Relaxed structures from a DFT study of CH3CCH adsorbed on Si-terminated C49-TiSi2(021) (axes a < c < b)

They can include metastable forms and reference structures, such as a clean host or a free molecule. Learned potentials proposed many of the starting structures, and made any amorphous part.

A slab (C3H4Si60Ti30), relaxed in rev-vdW-DF2 with the first 50 atoms held:
97
Lattice="11.7086 0 0 -1.6479 11.592 0 0 0 25" pbc="T T F"
Si 1.822 2.099 6
Si 10.859 4.418 6
Si 8.188 6.736 6
Si 5.517 9.055 6
Si 2.845 11.373 6
Si 8.806 2.053 6.371
Si 6.135 4.371 6.371
Si 3.464 6.689 6.371
Si 0.793 9.008 6.371
Si 9.83 11.326 6.371
Ti 7.108 0.096 7.026
Ti 4.437 2.414 7.026
Ti 1.766 4.732 7.026
Ti -0.906 7.051 7.026
Ti 8.132 9.369 7.026
Ti 11.299 2.226 7.299
Ti 8.627 4.544 7.299
Ti 5.956 6.863 7.299
Ti 3.285 9.181 7.299
Ti 0.614 11.499 7.299
Si 9.6 0.269 7.954
Si 6.929 2.587 7.954
Si 4.258 4.906 7.954
Si 1.586 7.224 7.954
Si -1.085 9.543 7.954
Si 4.876 0.222 8.325
Si 2.205 2.541 8.325
Si -0.466 4.859 8.325
Si 8.571 7.177 8.325
Si 5.9 9.496 8.325
Si 0.732 0.844 9.162
Si 9.77 3.162 9.162
Si 7.098 5.481 9.162
Si 4.427 7.799 9.162
Si 1.756 10.117 9.162
Si 7.717 0.797 9.533
Si 5.045 3.115 9.533
Si 2.374 5.434 9.533
Si -0.297 7.752 9.533
Si 8.74 10.07 9.533
Ti 3.347 1.158 10.188
Ti 0.676 3.477 10.188
Ti 9.713 5.795 10.188
Ti 7.042 8.114 10.188
Ti 4.371 10.432 10.188
Ti 10.209 0.97 10.46
Ti 7.538 3.289 10.46
Ti 4.866 5.607 10.46
Ti 2.195 7.926 10.46
Ti -0.476 10.244 10.46
Si 5.84 1.345 11.128
Si 3.171 3.654 11.143
Si 0.511 5.972 11.129
Si 9.539 8.289 11.14
Si 6.864 10.611 11.138
Si 1.151 1.327 11.512
Si 10.188 3.637 11.507
Si 7.487 5.955 11.518
Si 4.849 8.254 11.523
Si 2.166 10.599 11.507
Si 8.722 1.944 12.315
Si 6.035 4.255 12.316
Si 3.373 6.582 12.33
Si 0.699 8.908 12.315
Si 9.742 11.227 12.318
Si 3.928 1.822 12.826
Si 1.252 4.146 12.825
Si 10.351 6.452 12.776
Si 7.627 8.793 12.768
Si 4.93 11.156 12.765
Ti 11.265 2.177 13.335
Ti 8.602 4.487 13.316
Ti 3.234 9.151 13.319
Ti 0.569 11.46 13.335
Ti 5.92 6.806 13.474
Ti 6.478 2.045 13.6
Ti 3.795 4.378 13.624
Ti 1.116 6.701 13.603
Ti 10.169 9.02 13.584
Ti 7.493 11.332 13.587
Si 8.481 7.087 14.287
Si 5.801 9.386 14.295
Si 4.819 0.107 14.361
Si 2.127 2.45 14.364
Si -0.57 4.783 14.364
Si 8.901 2.147 14.629
Si 6.225 4.412 14.629
Si 3.5 6.8 14.649
Si 0.874 9.117 14.628
Si 9.906 11.416 14.63
C 6.108 8.042 15.569
C 7.18 7.171 15.655
H 5.376 8.033 16.392
H 8 5.451 16.733
C 7.392 6.351 16.909
H 6.435 6.049 17.366
H 7.933 6.973 17.642

A slab (C3H4Si60Ti30), relaxed in rev-vdW-DF2 with the first 50 atoms held:
97
Lattice="11.7086 0 0 -1.6479 11.592 0 0 0 25" pbc="T T F"
Si 1.822 2.099 6
Si 10.859 4.418 6
Si 8.188 6.736 6
Si 5.517 9.055 6
Si 2.845 11.373 6
Si 8.806 2.053 6.371
Si 6.135 4.371 6.371
Si 3.464 6.689 6.371
Si 0.793 9.008 6.371
Si 9.83 11.326 6.371
Ti 7.108 0.096 7.026
Ti 4.437 2.414 7.026
Ti 1.766 4.732 7.026
Ti -0.906 7.051 7.026
Ti 8.132 9.369 7.026
Ti 11.299 2.226 7.299
Ti 8.627 4.544 7.299
Ti 5.956 6.863 7.299
Ti 3.285 9.181 7.299
Ti 0.614 11.499 7.299
Si 9.6 0.269 7.954
Si 6.929 2.587 7.954
Si 4.258 4.906 7.954
Si 1.586 7.224 7.954
Si -1.085 9.543 7.954
Si 4.876 0.222 8.325
Si 2.205 2.541 8.325
Si -0.466 4.859 8.325
Si 8.571 7.177 8.325
Si 5.9 9.496 8.325
Si 0.732 0.844 9.162
Si 9.77 3.162 9.162
Si 7.098 5.481 9.162
Si 4.427 7.799 9.162
Si 1.756 10.117 9.162
Si 7.717 0.797 9.533
Si 5.045 3.115 9.533
Si 2.374 5.434 9.533
Si -0.297 7.752 9.533
Si 8.74 10.07 9.533
Ti 3.347 1.158 10.188
Ti 0.676 3.477 10.188
Ti 9.713 5.795 10.188
Ti 7.042 8.114 10.188
Ti 4.371 10.432 10.188
Ti 10.209 0.97 10.46
Ti 7.538 3.289 10.46
Ti 4.866 5.607 10.46
Ti 2.195 7.926 10.46
Ti -0.476 10.244 10.46
Si 5.838 1.336 11.134
Si 3.183 3.649 11.126
Si 0.487 5.971 11.149
Si 9.54 8.288 11.133
Si 6.865 10.624 11.13
Si 1.152 1.306 11.497
Si 10.157 3.647 11.514
Si 7.514 5.954 11.524
Si 4.845 8.281 11.517
Si 2.173 10.594 11.515
Si 6.04 4.26 12.313
Si 3.376 6.588 12.325
Si 0.702 8.895 12.319
Si 9.731 11.207 12.318
Si 8.718 1.984 12.382
Si 1.323 4.124 12.748
Si 3.914 1.814 12.825
Si 10.289 6.482 12.812
Si 7.612 8.814 12.775
Si 4.951 11.101 12.799
Ti 11.295 2.162 13.265
Ti 3.238 9.132 13.34
Ti 0.564 11.434 13.329
Ti 8.572 4.523 13.447
Ti 5.918 6.815 13.355
Ti 6.456 2.031 13.578
Ti 3.787 4.363 13.603
Ti 1.125 6.676 13.599
Ti 10.154 9.008 13.618
Ti 7.479 11.355 13.615
Si -0.547 4.675 14.284
Si 8.428 7.167 14.336
Si 4.803 0.116 14.354
Si 2.083 2.451 14.354
Si 5.837 9.416 14.361
Si 6.175 4.44 14.625
Si 3.545 6.786 14.642
Si 0.878 9.082 14.631
Si 9.913 11.432 14.628
Si 8.951 2.112 14.758
C 9.807 4.731 15.573
C 8.982 3.654 15.855
H 9.731 5.623 16.213
H 7.269 2.97 17.033
C 8.124 3.657 17.101
H 7.752 4.667 17.34
H 8.747 3.323 17.949

A slab (C3H4Si60Ti30), relaxed in rev-vdW-DF2 with the first 50 atoms held:
97
Lattice="11.7086 0 0 -1.6479 11.592 0 0 0 25" pbc="T T F"
Si 1.822 2.099 6
Si 10.859 4.418 6
Si 8.188 6.736 6
Si 5.517 9.055 6
Si 2.845 11.373 6
Si 8.806 2.053 6.371
Si 6.135 4.371 6.371
Si 3.464 6.689 6.371
Si 0.793 9.008 6.371
Si 9.83 11.326 6.371
Ti 7.108 0.096 7.026
Ti 4.437 2.414 7.026
Ti 1.766 4.732 7.026
Ti -0.906 7.051 7.026
Ti 8.132 9.369 7.026
Ti 11.299 2.226 7.299
Ti 8.627 4.544 7.299
Ti 5.956 6.863 7.299
Ti 3.285 9.181 7.299
Ti 0.614 11.499 7.299
Si 9.6 0.269 7.954
Si 6.929 2.587 7.954
Si 4.258 4.906 7.954
Si 1.586 7.224 7.954
Si -1.085 9.543 7.954
Si 4.876 0.222 8.325
Si 2.205 2.541 8.325
Si -0.466 4.859 8.325
Si 8.571 7.177 8.325
Si 5.9 9.496 8.325
Si 0.732 0.844 9.162
Si 9.77 3.162 9.162
Si 7.098 5.481 9.162
Si 4.427 7.799 9.162
Si 1.756 10.117 9.162
Si 7.717 0.797 9.533
Si 5.045 3.115 9.533
Si 2.374 5.434 9.533
Si -0.297 7.752 9.533
Si 8.74 10.07 9.533
Ti 3.347 1.158 10.188
Ti 0.676 3.477 10.188
Ti 9.713 5.795 10.188
Ti 7.042 8.114 10.188
Ti 4.371 10.432 10.188
Ti 10.209 0.97 10.46
Ti 7.538 3.289 10.46
Ti 4.866 5.607 10.46
Ti 2.195 7.926 10.46
Ti -0.476 10.244 10.46
Si 5.843 1.33 11.132
Si 3.188 3.654 11.126
Si 0.496 5.975 11.131
Si 6.859 10.623 11.125
Si 9.537 8.279 11.152
Si 1.151 1.326 11.516
Si 10.181 3.645 11.526
Si 7.523 5.931 11.511
Si 4.827 8.28 11.497
Si 2.17 10.599 11.515
Si 8.713 1.954 12.327
Si 3.363 6.575 12.316
Si 0.695 8.903 12.318
Si 9.74 11.229 12.324
Si 6.083 4.27 12.378
Si 3.927 1.827 12.798
Si 1.294 4.138 12.766
Si 10.311 6.471 12.83
Si 7.592 8.849 12.753
Si 4.94 11.085 12.823
Ti 5.894 6.847 13.262
Ti 3.228 9.122 13.328
Ti 0.571 11.447 13.34
Ti 11.256 2.182 13.353
Ti 8.619 4.498 13.459
Ti 6.443 2.031 13.571
Ti 3.823 4.367 13.612
Ti 1.127 6.681 13.61
Ti 10.147 9.02 13.595
Ti 7.479 11.323 13.606
Si 4.775 0.132 14.35
Si -0.448 4.707 14.315
Si 8.389 7.085 14.286
Si 2.133 2.47 14.36
Si 5.823 9.365 14.354
Si 8.861 2.11 14.647
Si 3.562 6.785 14.627
Si 0.856 9.101 14.629
Si 9.913 11.425 14.642
Si 6.182 4.492 14.748
C 8.613 5.845 15.694
C 7.716 4.794 15.776
H 10.53 6.612 16.404
H 7.862 4.063 16.586
C 9.65 6.062 16.768
H 9.983 5.114 17.221
H 9.19 6.675 17.563

A slab (C3H4Si60Ti30), relaxed in rev-vdW-DF2 with the first 50 atoms held:
97
Lattice="11.7086 0 0 -1.6479 11.592 0 0 0 25" pbc="T T F"
Si 1.822 2.099 6
Si 10.859 4.418 6
Si 8.188 6.736 6
Si 5.517 9.055 6
Si 2.845 11.373 6
Si 8.806 2.053 6.371
Si 6.135 4.371 6.371
Si 3.464 6.689 6.371
Si 0.793 9.008 6.371
Si 9.83 11.326 6.371
Ti 7.108 0.096 7.026
Ti 4.437 2.414 7.026
Ti 1.766 4.732 7.026
Ti -0.906 7.051 7.026
Ti 8.132 9.369 7.026
Ti 11.299 2.226 7.299
Ti 8.627 4.544 7.299
Ti 5.956 6.863 7.299
Ti 3.285 9.181 7.299
Ti 0.614 11.499 7.299
Si 9.6 0.269 7.954
Si 6.929 2.587 7.954
Si 4.258 4.906 7.954
Si 1.586 7.224 7.954
Si -1.085 9.543 7.954
Si 4.876 0.222 8.325
Si 2.205 2.541 8.325
Si -0.466 4.859 8.325
Si 8.571 7.177 8.325
Si 5.9 9.496 8.325
Si 0.732 0.844 9.162
Si 9.77 3.162 9.162
Si 7.098 5.481 9.162
Si 4.427 7.799 9.162
Si 1.756 10.117 9.162
Si 7.717 0.797 9.533
Si 5.045 3.115 9.533
Si 2.374 5.434 9.533
Si -0.297 7.752 9.533
Si 8.74 10.07 9.533
Ti 3.347 1.158 10.188
Ti 0.676 3.477 10.188
Ti 9.713 5.795 10.188
Ti 7.042 8.114 10.188
Ti 4.371 10.432 10.188
Ti 10.209 0.97 10.46
Ti 7.538 3.289 10.46
Ti 4.866 5.607 10.46
Ti 2.195 7.926 10.46
Ti -0.476 10.244 10.46
Si 5.854 1.329 11.108
Si 3.159 3.677 11.121
Si 0.5 5.973 11.136
Si 9.537 8.292 11.136
Si 6.867 10.61 11.138
Si 1.137 1.322 11.508
Si 10.193 3.647 11.508
Si 7.511 5.959 11.53
Si 4.829 8.264 11.526
Si 2.148 10.561 11.492
Si 8.727 1.956 12.325
Si 6.038 4.272 12.313
Si 0.698 8.888 12.335
Si 9.731 11.213 12.318
Si 3.381 6.555 12.352
Si 3.897 1.833 12.655
Si 1.256 4.14 12.817
Si 10.298 6.462 12.812
Si 7.615 8.771 12.82
Si 4.962 11.126 12.832
Ti 11.245 2.169 13.325
Ti 8.613 4.482 13.344
Ti 0.551 11.455 13.323
Ti 5.894 6.785 13.383
Ti 3.249 9.155 13.385
Ti 6.445 2.111 13.598
Ti 3.823 4.246 13.646
Ti 1.126 6.677 13.617
Ti 10.162 9.002 13.607
Ti 7.485 11.321 13.61
Si 4.671 0.195 14.29
Si 2.088 2.391 14.306
Si -0.539 4.761 14.366
Si 8.512 7.095 14.38
Si 5.822 9.407 14.374
Si 8.892 2.145 14.639
Si 9.904 11.416 14.635
Si 6.31 4.505 14.672
Si 3.548 6.738 14.669
Si 0.875 9.101 14.656
C 4.982 2.973 15.227
C 5.313 1.561 15.433
H 4.879 3.467 16.218
H 6.334 0.152 16.746
C 5.853 1.141 16.787
H 6.598 1.865 17.156
H 5.037 1.083 17.529

A slab (C3H4Si60Ti30), relaxed in rev-vdW-DF2 with the first 50 atoms held:
97
Lattice="11.7086 0 0 -1.6479 11.592 0 0 0 25" pbc="T T F"
Si 1.822 2.099 6
Si 10.859 4.418 6
Si 8.188 6.736 6
Si 5.517 9.055 6
Si 2.845 11.373 6
Si 8.806 2.053 6.371
Si 6.135 4.371 6.371
Si 3.464 6.689 6.371
Si 0.793 9.008 6.371
Si 9.83 11.326 6.371
Ti 7.108 0.096 7.026
Ti 4.437 2.414 7.026
Ti 1.766 4.732 7.026
Ti -0.906 7.051 7.026
Ti 8.132 9.369 7.026
Ti 11.299 2.226 7.299
Ti 8.627 4.544 7.299
Ti 5.956 6.863 7.299
Ti 3.285 9.181 7.299
Ti 0.614 11.499 7.299
Si 9.6 0.269 7.954
Si 6.929 2.587 7.954
Si 4.258 4.906 7.954
Si 1.586 7.224 7.954
Si -1.085 9.543 7.954
Si 4.876 0.222 8.325
Si 2.205 2.541 8.325
Si -0.466 4.859 8.325
Si 8.571 7.177 8.325
Si 5.9 9.496 8.325
Si 0.732 0.844 9.162
Si 9.77 3.162 9.162
Si 7.098 5.481 9.162
Si 4.427 7.799 9.162
Si 1.756 10.117 9.162
Si 7.717 0.797 9.533
Si 5.045 3.115 9.533
Si 2.374 5.434 9.533
Si -0.297 7.752 9.533
Si 8.74 10.07 9.533
Ti 3.347 1.158 10.188
Ti 0.676 3.477 10.188
Ti 9.713 5.795 10.188
Ti 7.042 8.114 10.188
Ti 4.371 10.432 10.188
Ti 10.209 0.97 10.46
Ti 7.538 3.289 10.46
Ti 4.866 5.607 10.46
Ti 2.195 7.926 10.46
Ti -0.476 10.244 10.46
Si 5.842 1.343 11.132
Si 3.176 3.653 11.132
Si 0.495 5.968 11.126
Si 9.536 8.295 11.133
Si 6.873 10.611 11.131
Si 1.157 1.317 11.52
Si 10.195 3.651 11.519
Si 7.51 5.967 11.519
Si 4.852 8.243 11.502
Si 2.134 10.601 11.503
Si 8.724 1.957 12.324
Si 6.041 4.27 12.326
Si 9.744 11.216 12.327
Si 3.342 6.579 12.37
Si 0.7 8.873 12.368
Si 3.927 1.829 12.81
Si 1.271 4.141 12.817
Si 10.286 6.476 12.825
Si 7.622 8.785 12.807
Si 4.98 11.135 12.786
Ti 3.302 9.201 13.217
Ti 11.262 2.165 13.332
Ti 8.574 4.499 13.333
Ti 5.904 6.811 13.384
Ti 0.572 11.439 13.391
Ti 6.471 2.062 13.611
Ti 3.802 4.356 13.576
Ti 1.113 6.691 13.605
Ti 10.148 9.011 13.576
Ti 7.497 11.334 13.611
Si 4.827 0.143 14.349
Si -0.568 4.732 14.314
Si 2.137 2.449 14.363
Si 8.478 7.097 14.354
Si 5.825 9.438 14.35
Si 8.896 2.155 14.639
Si 6.203 4.464 14.649
Si 9.914 11.404 14.65
Si 3.607 7.103 14.725
Si 1.183 9.193 14.727
C 2.086 6.723 15.726
C 1.022 7.658 15.789
H 2.048 5.847 16.386
H -0.948 8.12 16.616
C -0.061 7.506 16.834
H -0.393 6.458 16.911
H 0.33 7.813 17.819
